Relaxed point defects in V2C (P-3m1)

Each is one defect in a periodic cell, named by the atoms that it adds and removes. Nearby atoms may have rearranged, and its site needn't be the most stable one. Unless it was free, the lattice is the bulk crystal's, which may come from another functional.

Hg in place of one V atom (C24HgV47), relaxed in r2SCAN:
72
Lattice="8.6306 4.9829 0 -8.6306 4.9829 0 28.7688 0 9.0043" pbc="T T T"
C -4.327 2.502 0
C 4.334 2.501 0.001
C -5.772 4.996 0.001
C -2.887 4.994 0.001
C 0.005 4.96 0.001
C 2.896 4.994 -0.001
C 5.778 4.999 0.001
C -1.436 7.46 0.001
C 1.442 7.459 0
V 2.866 1.682 1.118
V -1.444 4.132 1.118
V 1.454 4.13 1.117
V 4.335 4.165 1.146
V 7.219 4.158 1.118
V 10.045 4.156 1.117
V 0.004 6.627 1.147
V 5.772 6.668 1.117
V 4.302 9.146 1.147
V 5.757 1.663 1.158
V 2.88 6.646 1.155
Hg 8.634 6.646 1.463
V 10.077 0.842 3.347
V 11.517 3.315 3.348
V 4.308 5.814 3.347
V 5.748 3.313 3.356
V 8.63 3.327 3.359
V 14.393 3.326 3.359
V 7.13 5.783 3.435
V 10.133 5.774 3.436
V 12.963 5.813 3.356
V 15.821 5.828 3.356
V 11.51 8.301 3.358
V 8.639 8.379 3.436
C 10.072 2.493 4.493
C 12.95 2.493 4.493
C 15.825 2.499 4.523
C 18.709 2.492 4.523
C 8.63 4.98 4.523
C 11.535 4.97 4.524
C 14.391 4.988 4.501
C 17.266 5.013 4.524
C 20.142 4.984 4.493
C 22.993 4.971 4.523
C 12.951 7.472 4.501
C 15.822 7.477 4.501
V 12.956 4.151 5.645
V 21.574 4.15 5.644
V 14.388 6.646 5.646
V 20.142 6.646 5.618
V 17.264 6.653 5.645
V 17.265 1.663 5.659
V 20.148 1.657 5.653
V 15.828 4.163 5.653
V 18.715 4.154 5.654
V 24.449 4.152 5.652
V 23.013 6.655 5.653
V 18.698 9.127 5.654
V 20.139 3.265 7.823
V 25.845 3.355 7.823
V 23.071 8.335 7.822
V 24.472 0.846 7.865
V 22.999 3.33 7.865
V 28.775 3.298 7.857
V 18.723 5.83 7.856
V 21.557 5.826 7.857
V 24.441 5.825 7.867
V 27.333 5.797 7.867
V 30.215 5.796 7.865
V 25.912 8.316 7.867
C 27.242 2.549 8.894
C 30.304 2.546 8.894
C 20.14 4.878 8.894
